Relaxed structures from a DFT study of a Si dangling bond (backed by two O and one Ge) near the interface of SiO2 on Ge(001)

They can include metastable forms and reference structures, such as a clean host or a free molecule. Learned potentials proposed many of the starting structures, and made any amorphous part.

A reaction's end (Ge96H5O72Si30, net moment 1 μB), relaxed in r2SCAN:
203
Lattice="11.3532 0 0 0 11.3532 0 -0.0758 -0.4005 28.642" pbc="T T T"
O 0.21 5.497 0.361
O 5.676 11.192 0.389
Ge 9.756 10.248 0.639
Ge 6.949 6.885 0.779
Ge 10.319 4.353 0.884
H 10.092 7.635 0.91
Ge 4.503 10.044 1.04
Ge 6.69 1.128 1.054
Ge 2.001 1.839 1.106
Ge 3.638 3.688 1.055
Ge 1.202 6.737 1.156
Ge 10.992 8.415 1.995
Ge 8.475 5.495 2.142
Ge 8.423 -0.019 2.337
Ge 0.052 2.713 2.316
Ge 5.652 8.329 2.305
Ge 5.452 2.731 2.362
Ge 2.85 11.282 2.366
Ge 2.756 5.454 2.472
Ge 7.043 4.116 3.63
Ge 1.307 9.806 3.601
Ge 9.909 1.339 3.713
Ge 4.223 6.935 3.738
Ge 9.817 6.979 3.655
Ge 7.095 9.764 3.719
Ge 4.225 1.258 3.881
Ge 1.326 4.106 3.888
Ge 8.454 2.734 5.107
Ge 5.666 5.529 5.122
Ge 2.741 8.383 5.068
Ge 11.305 11.218 5.102
Ge 2.778 2.68 5.244
Ge 11.239 5.596 5.153
Ge 8.473 8.357 5.156
Ge 5.669 11.169 5.181
Ge 4.168 9.775 6.536
Ge 9.898 9.797 6.546
Ge 1.336 1.262 6.59
Ge 7.074 1.284 6.557
Ge 4.234 4.129 6.572
Ge 9.836 4.163 6.557
Ge 1.353 6.984 6.553
Ge 7.038 6.957 6.566
Ge 11.274 2.729 7.949
Ge 5.638 2.696 7.982
Ge 2.787 5.552 7.958
Ge 8.442 5.556 8.001
Ge 5.593 8.363 7.95
Ge 11.301 8.394 7.993
Ge 2.768 11.2 7.976
Ge 8.478 11.213 7.964
Ge 4.197 1.267 9.384
Ge 9.878 1.305 9.364
Ge 1.364 4.123 9.379
Ge 7.042 4.125 9.412
Ge 4.197 6.96 9.389
Ge 9.871 6.968 9.415
Ge 1.356 9.812 9.42
Ge 7.017 9.791 9.356
Ge 11.281 -0.081 10.799
Ge 2.776 2.685 10.802
Ge 8.466 2.686 10.796
Ge 5.608 5.541 10.81
Ge 11.308 5.537 10.811
Ge 2.796 8.389 10.796
Ge 8.424 8.4 10.805
Ge 5.612 11.195 10.796
Ge 7.044 1.255 12.195
Ge 4.209 4.095 12.212
Ge 9.899 4.077 12.213
Ge 1.384 6.986 12.196
Ge 7.003 6.979 12.238
Ge 4.196 9.794 12.248
Ge 9.819 9.883 12.186
Ge 1.351 1.291 12.26
Ge 11.292 8.492 13.501
Ge 5.648 2.651 13.607
Ge 2.803 5.534 13.594
Ge 8.451 5.507 13.556
Ge 2.747 -0.166 13.668
Ge 8.404 -0.116 13.704
Ge 11.293 2.688 13.717
Ge 5.577 8.381 13.71
Ge 9.914 6.99 14.807
Ge 4.174 1.275 15.031
Ge 7.083 4.069 14.998
Ge 1.337 4.22 15.067
Ge 4.139 6.952 15.114
Ge 1.344 9.756 15.105
Ge 9.844 1.27 15.164
Ge 6.978 9.798 15.156
Ge 0.369 6.185 16.201
Ge 3.044 3.012 16.298
Ge 5.496 5.308 16.341
Ge 8.695 8.458 16.278
Ge 8.792 3.065 16.432
Ge 2.229 7.853 16.357
Ge 5.518 -0.101 16.526
Ge 11.016 10.906 16.496
H 9.876 4.129 16.597
O 9.982 9.517 16.835
O 4.234 4.191 16.889
O 6.583 1.032 17.373
O 2.44 2.343 17.835
O 6.464 5.685 17.798
O 10.84 6.06 17.752
O 8.261 7.667 17.79
H 2.51 8.187 17.819
O 4.565 10.432 17.806
O 8.358 2.725 18.126
O 5.682 8.089 18.116
O 11.295 -0.008 18.201
Si 6.922 7.091 18.467
Si 7.016 1.97 18.62
O 1.214 4.491 18.748
Si 5.141 9.387 18.91
O 5.872 3.027 19.006
Si 2.208 3.283 19.127
Si 0.117 5.594 19.163
O 8.925 10.618 19.282
Si 10.528 10.751 19.504
O 3.548 3.989 19.654
O 6.384 10.014 19.704
O 0.798 6.881 19.879
O 11.025 9.262 19.891
O 7.252 1.119 19.966
O 4.027 8.888 19.952
O 10.347 4.941 20.107
O 7.236 7.042 20.077
Si 5.048 3.776 20.151
Si 7.615 10.918 20.173
O 1.633 2.398 20.352
O 5.572 5.244 20.502
O 10.814 0.399 20.742
Si 0.471 8.196 20.764
O 9.522 2.656 21.208
Si 6.855 5.909 21.184
Si 9.546 4.269 21.327
O 8.04 4.824 21.309
Si 3.373 8.411 21.343
O 1.832 8.896 21.3
O 3.335 6.787 21.489
O 5.071 2.986 21.566
O 7.872 10.636 21.734
O 1.661 4.55 21.826
Si 10.415 1.47 21.874
Si 1.608 2.903 21.895
O 11.033 7.683 22.093
Si 2.64 5.696 22.474
O 0.337 2.184 22.556
O 4.172 9.1 22.568
O 10.293 4.637 22.727
O 6.461 6.419 22.686
O 2.857 2.441 22.793
Si 4.231 3.283 22.921
Si 8.164 0.064 23.119
O 9.645 0.69 23.064
O 3.846 4.847 23.163
O 7.145 1.297 23.346
O 1.714 6.56 23.49
O 4.827 0.154 23.559
Si 0.333 7.416 23.557
Si 4.329 10.01 23.899
O 5.095 2.733 24.148
Si 5.786 1.276 24.212
Si 9.879 5.154 24.192
O 8.292 5.339 24.158
Si 7.029 6.321 24.214
O 0.594 8.848 24.238
O 7.95 10.351 24.304
O 10.615 6.585 24.455
O 7.538 7.792 24.628
O 2.886 10.16 24.59
O 5.477 9.378 24.862
Si 7.076 9.263 25.111
Si 1.604 9.504 25.306
O 10.215 4.156 25.419
O 6.101 5.717 25.42
O 6.108 0.991 25.78
H 9.93 7.615 25.93
O 8.305 2.433 26.054
O 0.807 10.612 26.181
O 2.164 8.319 26.257
Si 9.197 3.679 26.595
O 9.915 8.169 26.724
O 7.486 9.401 26.672
Si 6.887 2.031 26.75
O 6.009 3.409 26.845
Si 6.518 4.953 26.815
O 8.153 4.899 26.945
Si 8.612 8.632 27.559
Si 2.414 8.376 27.847
Si 0.788 10.874 27.783
O 9.937 3.221 27.945
O 1.677 0.842 28.076
O 5.916 5.678 28.142
O 7.226 1.434 28.198
O 3.916 8.873 28.169
H 3.904 3.648 28.262
O 7.903 7.466 28.39
O 10.713 -0.255 28.51
O 2.124 6.928 28.462
O 1.407 9.514 28.472

A reaction's end (Ge96H5O72Si30, net moment 1 μB), relaxed in r2SCAN:
203
Lattice="11.3532 0 0 0 11.3532 0 -0.0758 -0.4005 28.642" pbc="T T T"
O 8.247 7.957 0.003
Ge 9.613 10.554 0.338
O 0.038 5.71 0.382
O 5.65 11.257 0.393
Ge 7.014 6.96 0.794
Ge 10.294 4.414 0.883
Ge 4.481 10.098 1.039
Ge 6.651 1.191 1.09
Ge 2.008 1.874 1.082
Ge 3.664 3.703 1.066
Ge 1.177 6.781 1.213
H 10.569 9.493 1.176
Ge 8.451 5.494 2.16
Ge 8.426 0.046 2.272
Ge 0.072 2.771 2.294
Ge 5.652 8.372 2.281
Ge 2.842 -0.031 2.38
Ge 5.439 2.768 2.417
Ge 2.759 5.467 2.448
Ge 11.278 8.417 2.425
Ge 9.931 1.367 3.68
Ge 7.046 4.138 3.674
Ge 9.817 6.937 3.708
Ge 4.225 6.966 3.717
Ge 7.124 9.794 3.676
Ge 1.392 9.859 3.736
Ge 4.22 1.274 3.907
Ge 1.349 4.125 3.894
Ge 8.478 2.741 5.116
Ge 5.66 5.565 5.132
Ge 2.803 8.405 5.129
Ge 8.475 8.378 5.149
Ge 11.309 11.267 5.134
Ge 11.246 5.571 5.191
Ge 5.699 11.182 5.174
Ge 2.782 2.699 5.268
Ge 9.9 9.815 6.549
Ge 1.344 1.289 6.622
Ge 7.087 1.298 6.56
Ge 9.855 4.148 6.596
Ge 4.238 4.154 6.584
Ge 1.36 6.998 6.561
Ge 7.046 6.981 6.572
Ge 4.224 9.793 6.574
Ge 5.649 2.713 7.983
Ge 11.285 2.73 7.994
Ge 2.789 5.568 7.975
Ge 8.452 5.568 8.002
Ge 5.626 8.376 7.984
Ge 11.309 8.412 7.996
Ge 2.787 11.214 7.985
Ge 8.484 11.226 7.977
Ge 4.209 1.285 9.393
Ge 9.888 1.304 9.388
Ge 1.373 4.139 9.403
Ge 7.052 4.136 9.415
Ge 4.209 6.973 9.4
Ge 9.879 6.983 9.42
Ge 1.368 9.825 9.425
Ge 7.038 9.804 9.384
Ge 5.618 -0.145 10.807
Ge 11.293 -0.08 10.815
Ge 2.786 2.695 10.817
Ge 8.472 2.696 10.804
Ge 5.616 5.546 10.814
Ge 11.311 5.555 10.823
Ge 2.805 8.402 10.802
Ge 8.442 8.411 10.826
Ge 7.055 1.262 12.202
Ge 4.221 4.103 12.22
Ge 9.902 4.088 12.221
Ge 1.393 7.002 12.203
Ge 7.011 6.982 12.241
Ge 9.835 9.891 12.207
Ge 1.361 1.297 12.275
Ge 4.197 9.808 12.257
Ge 11.312 8.509 13.516
Ge 5.66 2.656 13.609
Ge 2.808 5.541 13.591
Ge 8.453 5.513 13.568
Ge 2.754 -0.156 13.692
Ge 8.411 -0.109 13.715
Ge 11.294 2.695 13.72
Ge 5.579 8.382 13.704
Ge 9.931 6.997 14.8
Ge 4.196 1.286 15.042
Ge 7.082 4.071 15.009
Ge 1.346 4.222 15.062
Ge 4.136 6.96 15.109
Ge 1.346 9.774 15.139
Ge 6.981 9.788 15.148
Ge 9.843 1.288 15.175
Ge 0.38 6.186 16.191
Ge 3.049 3.016 16.299
Ge 5.48 5.31 16.331
Ge 8.709 8.461 16.265
Ge 2.232 7.855 16.364
Ge 5.537 -0.11 16.523
Ge 8.786 3.074 16.455
Ge 11.004 10.932 16.524
H 9.862 4.144 16.627
O 9.959 9.549 16.844
O 4.214 4.211 16.917
O 6.654 0.964 17.379
O 10.845 6.053 17.738
O 2.424 2.318 17.817
O 6.47 5.698 17.765
O 8.301 7.642 17.768
H 2.522 8.163 17.829
O 4.575 10.445 17.811
O 8.352 2.723 18.149
O 5.744 8.133 18.077
O 11.22 0.026 18.238
Si 6.947 7.096 18.433
Si 7.028 1.928 18.626
O 1.265 4.512 18.701
Si 5.141 9.383 18.903
O 5.833 2.944 18.976
Si 2.177 3.25 19.11
Si 0.129 5.569 19.138
O 8.884 10.549 19.364
Si 10.49 10.723 19.534
O 3.524 3.871 19.718
O 11.032 9.233 19.845
O 6.321 10.013 19.79
O 0.788 6.848 19.882
O 3.99 8.812 19.869
O 7.258 1.102 19.99
O 7.241 7.028 20.044
Si 5.053 3.72 20.135
O 10.373 4.857 20.056
Si 7.577 10.897 20.242
O 1.502 2.403 20.311
O 5.574 5.209 20.382
Si 0.461 8.177 20.743
O 10.789 0.328 20.805
Si 6.848 5.856 21.102
O 9.518 2.607 21.216
O 8.044 4.782 21.223
Si 9.548 4.222 21.28
Si 3.364 8.384 21.289
O 1.824 8.873 21.278
O 3.327 6.765 21.474
O 5.156 3.008 21.589
O 1.626 4.537 21.818
O 7.812 10.647 21.815
Si 10.404 1.431 21.912
Si 1.574 2.889 21.86
O 11.009 7.686 22.071
Si 2.613 5.682 22.457
O 4.195 9.129 22.458
O 0.337 2.154 22.574
O 6.418 6.321 22.603
O 2.876 2.41 22.671
O 10.291 4.625 22.672
Si 4.227 3.272 22.892
O 9.624 0.683 23.118
O 3.81 4.825 23.148
Si 8.135 0.073 23.196
O 7.133 1.318 23.431
O 1.691 6.563 23.465
Si 0.304 7.414 23.534
O 4.834 0.141 23.599
Si 4.322 9.981 23.828
Si 9.87 5.129 24.138
O 8.279 5.291 24.088
Si 7.033 6.297 24.107
O 5.028 2.724 24.162
O 0.544 8.842 24.23
Si 5.753 1.288 24.267
O 10.587 6.566 24.419
O 7.569 7.789 24.391
O 7.911 10.373 24.404
O 2.868 10.093 24.489
O 5.443 9.284 24.773
Si 7.034 9.17 25.034
Si 1.58 9.523 25.257
O 10.214 4.134 25.366
O 6.125 5.78 25.365
O 6.056 1.063 25.849
H 9.913 7.586 25.884
O 8.283 2.476 26.086
O 0.851 10.72 26.072
O 2.094 8.376 26.273
Si 9.208 3.72 26.574
O 9.877 8.184 26.645
O 7.311 9.09 26.627
Si 6.858 2.116 26.788
Si 6.563 5.056 26.773
O 6.022 3.524 26.863
O 8.197 4.98 26.886
Si 8.587 8.619 27.507
Si 0.755 -0.334 27.665
O 9.961 3.298 27.928
Si 2.308 8.496 27.866
O 1.699 0.93 28.032
O 6.016 5.881 28.062
O 10.628 -0.001 28.225
O 7.186 1.537 28.247
O 3.814 8.997 28.17
H 3.976 3.662 28.283
O 1.281 9.653 28.423
O 2.034 7.065 28.523

A reaction's end (Ge96H5O72Si30, net moment 1 μB), relaxed in r2SCAN:
203
Lattice="11.3532 0 0 0 11.3532 0 -0.0758 -0.4005 28.642" pbc="T T T"
O 0.044 5.703 0.301
O 5.722 11.213 0.346
Ge 7.057 6.89 0.733
Ge 9.843 10.132 0.772
Ge 10.344 4.384 0.864
Ge 6.738 1.135 1.049
Ge 3.681 3.708 0.999
Ge 4.571 10.062 1.038
Ge 2.049 1.851 1.057
Ge 1.187 6.777 1.134
Ge 8.507 5.482 2.126
Ge 11.224 8.55 2.177
Ge 8.453 -0.023 2.343
Ge 0.111 2.739 2.275
Ge 5.494 2.758 2.334
Ge 5.743 8.349 2.267
Ge 2.904 11.308 2.344
Ge 2.758 5.462 2.422
Ge 7.066 4.143 3.632
Ge 9.856 7.018 3.6
Ge 1.377 9.867 3.638
Ge 9.956 1.369 3.684
Ge 4.256 6.956 3.675
Ge 7.127 9.781 3.738
Ge 4.264 1.292 3.862
Ge 1.366 4.115 3.876
Ge 2.782 8.393 5.046
Ge 8.477 2.74 5.085
Ge 5.666 5.547 5.099
Ge 11.261 5.608 5.116
Ge 8.508 8.36 5.144
Ge 11.329 11.25 5.104
Ge 2.808 2.692 5.239
Ge 5.687 11.189 5.176
Ge 9.858 4.177 6.536
Ge 1.376 6.998 6.529
Ge 7.054 6.962 6.548
Ge 4.19 9.787 6.528
Ge 9.926 9.808 6.538
Ge 1.361 1.28 6.59
Ge 7.101 1.299 6.551
Ge 4.254 4.145 6.569
Ge 11.283 2.736 7.94
Ge 2.786 5.551 7.943
Ge 5.607 8.367 7.937
Ge 5.648 2.696 7.97
Ge 8.45 5.552 7.985
Ge 11.314 8.39 7.978
Ge 2.778 11.198 7.971
Ge 8.487 11.208 7.953
Ge 4.207 1.268 9.379
Ge 9.887 1.303 9.353
Ge 1.369 4.126 9.377
Ge 7.049 4.123 9.405
Ge 4.202 6.96 9.374
Ge 9.877 6.968 9.406
Ge 1.362 9.809 9.414
Ge 7.025 9.791 9.354
Ge 11.277 -0.094 10.791
Ge 2.769 2.671 10.794
Ge 8.463 2.674 10.788
Ge 5.603 5.532 10.799
Ge 11.296 5.525 10.804
Ge 2.796 8.379 10.789
Ge 8.415 8.383 10.796
Ge 5.605 11.184 10.791
Ge 7.037 1.244 12.192
Ge 4.203 4.084 12.205
Ge 9.891 4.062 12.214
Ge 1.377 6.974 12.187
Ge 6.996 6.969 12.239
Ge 4.189 9.783 12.248
Ge 9.81 9.868 12.179
Ge 1.348 1.279 12.259
Ge 11.282 8.475 13.495
Ge 5.636 2.637 13.605
Ge 2.787 5.514 13.587
Ge 8.43 5.484 13.553
Ge 2.731 -0.187 13.668
Ge 8.384 -0.141 13.699
Ge 11.275 2.658 13.711
Ge 5.558 8.36 13.71
Ge 9.899 6.97 14.798
Ge 4.161 1.258 15.03
Ge 7.067 4.054 15.012
Ge 1.317 4.197 15.059
Ge 4.118 6.932 15.114
Ge 1.33 9.736 15.11
Ge 9.827 1.24 15.161
Ge 6.954 9.78 15.164
Ge 0.35 6.163 16.197
Ge 3.023 2.991 16.292
Ge 5.463 5.285 16.349
Ge 8.674 8.432 16.271
Ge 8.779 3.033 16.432
Ge 2.207 7.826 16.354
Ge 5.492 -0.117 16.54
Ge 10.985 10.87 16.495
H 9.865 4.096 16.598
O 4.212 4.161 16.91
O 9.952 9.485 16.866
O 6.56 0.998 17.415
O 2.425 2.331 17.842
O 6.392 5.678 17.832
O 10.835 6.045 17.765
O 8.234 7.62 17.777
H 2.485 8.155 17.82
O 4.532 10.441 17.843
O 8.365 2.688 18.137
O 5.669 8.11 18.129
O 11.255 -0.031 18.207
Si 6.888 7.084 18.464
Si 7.022 1.946 18.638
O 1.244 4.505 18.772
Si 5.111 9.391 18.933
O 5.896 3.021 19.039
Si 2.212 3.269 19.13
Si 0.12 5.586 19.166
O 8.888 10.564 19.309
Si 10.49 10.742 19.509
O 3.555 3.945 19.695
O 6.33 10.017 19.768
O 0.777 6.876 19.909
O 11.009 9.271 19.942
O 7.265 1.107 19.997
O 3.998 8.867 19.976
O 10.361 4.912 20.113
O 7.201 7.051 20.081
Si 5.061 3.755 20.179
Si 7.589 10.898 20.201
O 1.612 2.386 20.351
O 5.565 5.224 20.556
O 10.756 0.419 20.733
Si 0.452 8.189 20.788
Si 6.846 5.927 21.197
O 9.49 2.679 21.288
Si 9.55 4.293 21.348
O 8.055 4.871 21.339
Si 3.354 8.396 21.367
O 1.811 8.874 21.356
O 3.321 6.775 21.529
O 5.089 2.962 21.597
O 1.654 4.528 21.839
O 7.855 10.615 21.767
Si 10.394 1.471 21.89
Si 1.602 2.88 21.892
O 11.011 7.672 22.126
Si 2.63 5.665 22.492
O 0.331 2.169 22.566
O 4.149 9.086 22.602
O 10.319 4.704 22.734
O 6.462 6.458 22.702
O 2.854 2.416 22.79
Si 4.226 3.26 22.933
Si 8.163 0.052 23.137
O 9.649 0.666 23.087
O 3.835 4.823 23.185
O 7.154 1.291 23.368
O 1.686 6.51 23.52
O 4.841 0.15 23.562
Si 0.328 7.388 23.568
Si 4.325 10.019 23.907
Si 5.792 1.274 24.229
O 5.08 2.717 24.175
Si 9.874 5.163 24.204
O 8.293 5.356 24.162
Si 7.019 6.325 24.226
O 0.597 8.809 24.284
O 7.96 10.34 24.339
O 10.583 6.622 24.523
O 2.877 10.208 24.601
O 7.525 7.788 24.697
O 5.461 9.385 24.892
Si 7.055 9.27 25.137
Si 1.645 9.477 25.313
O 10.237 4.145 25.399
O 6.099 5.691 25.416
O 6.127 0.974 25.79
H 10.005 7.616 25.804
O 8.34 2.405 26.035
O 2.248 8.312 26.25
H 10.462 9.111 26.191
O 0.707 10.475 26.206
O 9.927 8.345 26.494
Si 9.23 3.651 26.583
O 7.485 9.433 26.708
Si 6.926 2.013 26.751
O 6.044 3.388 26.849
Si 6.547 4.933 26.808
O 8.182 4.868 26.909
Si 8.572 8.704 27.647
Si 2.499 8.357 27.849
Si 0.806 10.832 27.812
O 9.993 3.219 27.924
O 1.663 0.822 28.025
O 5.975 5.695 28.123
O 7.299 1.419 28.187
H 3.942 3.679 28.206
O 8.114 7.301 28.212
O 3.994 8.849 28.17
O 2.147 6.914 28.433
O 10.713 -0.372 28.502
O 1.486 9.494 28.468

A reaction's end (Ge96H5O72Si30, net moment 1 μB), relaxed in r2SCAN:
203
Lattice="11.3532 0 0 0 11.3532 0 -0.0758 -0.4005 28.642" pbc="T T T"
O 10.924 0.048 0.047
O 8.108 8.259 0.069
O 0.095 5.715 0.383
O 5.762 11.19 0.396
Ge 7.052 7.034 0.807
Ge 10.35 4.412 0.869
Ge 10.079 10.047 0.905
Ge 6.796 1.107 1.075
Ge 2.071 1.85 1.13
Ge 3.756 3.66 1.091
Ge 4.591 10.047 1.065
Ge 1.285 6.767 1.166
Ge 8.534 5.553 2.132
Ge 0.115 2.759 2.302
Ge 0.053 8.507 2.339
Ge 8.537 11.277 2.34
Ge 5.57 2.711 2.412
Ge 5.707 8.353 2.377
Ge 2.951 11.308 2.398
Ge 2.825 5.442 2.462
Ge 7.123 4.167 3.649
Ge 9.977 1.358 3.705
Ge 9.917 7.016 3.654
Ge 4.264 6.944 3.765
Ge 7.159 9.797 3.765
Ge 1.493 9.867 3.762
Ge 4.305 1.281 3.924
Ge 1.388 4.124 3.9
Ge 8.538 2.768 5.116
Ge 5.724 5.552 5.145
Ge 0.026 11.271 5.145
Ge 11.303 5.612 5.168
Ge 2.867 8.403 5.173
Ge 8.553 8.381 5.168
Ge 5.741 11.194 5.231
Ge 2.839 2.704 5.267
Ge 1.407 1.297 6.632
Ge 7.148 1.322 6.577
Ge 4.292 4.152 6.597
Ge 9.911 4.182 6.586
Ge 1.409 7.003 6.584
Ge 7.112 6.977 6.579
Ge 4.274 9.797 6.615
Ge 9.967 9.824 6.567
Ge 5.696 2.716 8.004
Ge -0.014 2.754 7.987
Ge 2.841 5.569 7.987
Ge 8.504 5.572 8.02
Ge 0.004 8.416 8.02
Ge 5.69 8.376 7.998
Ge 2.832 11.22 8.012
Ge 8.542 11.239 7.986
Ge 4.254 1.291 9.415
Ge 9.938 1.326 9.389
Ge 1.42 4.148 9.418
Ge 7.096 4.143 9.43
Ge 4.256 6.981 9.41
Ge 9.921 6.991 9.44
Ge 1.409 9.834 9.446
Ge 7.091 9.815 9.395
Ge -0.022 -0.064 10.824
Ge 5.661 -0.145 10.821
Ge 2.822 2.699 10.835
Ge 8.513 2.701 10.815
Ge -0.002 5.561 10.841
Ge 5.655 5.551 10.825
Ge 2.847 8.408 10.816
Ge 8.483 8.42 10.844
Ge 7.093 1.266 12.214
Ge 4.254 4.113 12.231
Ge 9.936 4.094 12.236
Ge 1.427 7.014 12.219
Ge 9.872 9.908 12.219
Ge 1.39 1.305 12.294
Ge 7.043 6.988 12.252
Ge 4.232 9.815 12.273
Ge -0.011 8.524 13.534
Ge 5.687 2.658 13.614
Ge 2.836 5.548 13.604
Ge 8.479 5.516 13.579
Ge 2.781 -0.152 13.708
Ge 8.443 -0.102 13.733
Ge 11.315 2.698 13.742
Ge 5.606 8.381 13.715
Ge 9.949 7.008 14.807
Ge 7.1 4.072 15.015
Ge 4.218 1.298 15.052
Ge 1.368 4.23 15.069
Ge 4.156 6.968 15.125
Ge 9.859 1.3 15.207
Ge 1.37 9.786 15.166
Ge 7.008 9.787 15.152
Ge 0.39 6.188 16.198
Ge 3.063 3.026 16.313
Ge 5.496 5.31 16.333
Ge 8.728 8.464 16.286
Ge 2.245 7.854 16.38
Ge 5.548 -0.124 16.513
Ge 8.78 3.077 16.491
Ge 11.021 10.944 16.556
H 9.854 4.144 16.686
O 9.986 9.549 16.848
O 4.216 4.232 16.938
O 6.664 0.932 17.389
O 6.529 5.699 17.736
O 10.823 6.056 17.727
O 2.394 2.316 17.811
O 8.318 7.678 17.807
H 2.527 8.149 17.849
O 4.569 10.417 17.777
O 5.748 8.112 18.087
O 8.305 2.73 18.177
O 11.2 0.02 18.279
Si 6.965 7.093 18.442
Si 6.984 1.917 18.633
O 1.213 4.499 18.698
O 5.753 2.904 18.944
Si 5.116 9.363 18.888
Si 2.116 3.232 19.108
Si 0.06 5.538 19.135
O 8.822 10.59 19.355
Si 10.431 10.707 19.55
O 3.458 3.849 19.729
O 3.937 8.787 19.815
O 10.903 9.187 19.831
O 6.267 10.008 19.803
O 0.675 6.804 19.934
O 7.184 1.11 20.013
O 10.294 4.786 20.007
Si 4.997 3.706 20.103
O 7.24 6.993 20.056
O 1.432 2.39 20.307
O 5.529 5.202 20.282
Si 7.518 10.905 20.251
Si 0.359 8.165 20.746
O 10.749 0.269 20.849
Si 6.796 5.793 21.063
O 9.48 2.552 21.234
O 7.975 4.699 21.182
Si 3.272 8.405 21.231
O 1.736 8.887 21.192
Si 9.489 4.168 21.255
O 3.253 6.79 21.466
O 5.129 3.04 21.577
O 1.566 4.529 21.811
O 7.766 10.644 21.82
Si 10.367 1.387 21.945
Si 1.524 2.879 21.858
O 10.949 7.742 22.119
Si 2.547 5.689 22.44
O 4.049 9.238 22.372
O 0.303 2.126 22.588
O 2.847 2.416 22.646
O 10.237 4.625 22.63
O 6.321 6.181 22.568
Si 4.188 3.293 22.875
O 3.749 4.84 23.129
Si 8.074 0.055 23.214
O 9.574 0.648 23.154
O 7.087 1.315 23.439
O 1.627 6.559 23.457
O 4.758 0.189 23.615
Si 0.247 7.413 23.57
Si 4.196 10.038 23.767
O 4.996 2.761 24.15
Si 9.827 5.112 24.107
O 8.235 5.259 24.064
Si 6.978 6.251 24.052
O 7.471 7.779 24.18
Si 5.706 1.318 24.276
O 0.51 8.794 24.343
O 10.524 6.547 24.422
O 7.788 10.348 24.408
O 2.756 10.169 24.467
O 5.302 9.241 24.631
Si 6.884 9.096 24.903
O 10.201 4.11 25.322
Si 1.577 9.491 25.325
O 6.125 5.797 25.373
O 6.016 1.112 25.859
H 9.777 7.671 26.018
O 8.278 2.49 26.086
O 2.272 8.36 26.256
O 0.817 10.586 26.252
O 7.025 8.848 26.485
Si 9.219 3.726 26.559
O 9.696 8.389 26.657
Si 6.854 2.14 26.794
Si 6.592 5.092 26.782
O 6.045 3.563 26.891
O 8.231 5.007 26.875
Si 8.332 8.803 27.427
Si 2.532 8.367 27.847
O 9.996 3.313 27.906
H 8.532 10.203 27.856
Si 0.875 10.847 27.853
O 1.737 0.842 28.104
O 6.078 5.93 28.074
O 7.2 1.547 28.241
O 4.036 8.822 28.209
H 4.023 3.642 28.302
O 2.177 6.918 28.433
O 1.558 9.507 28.509
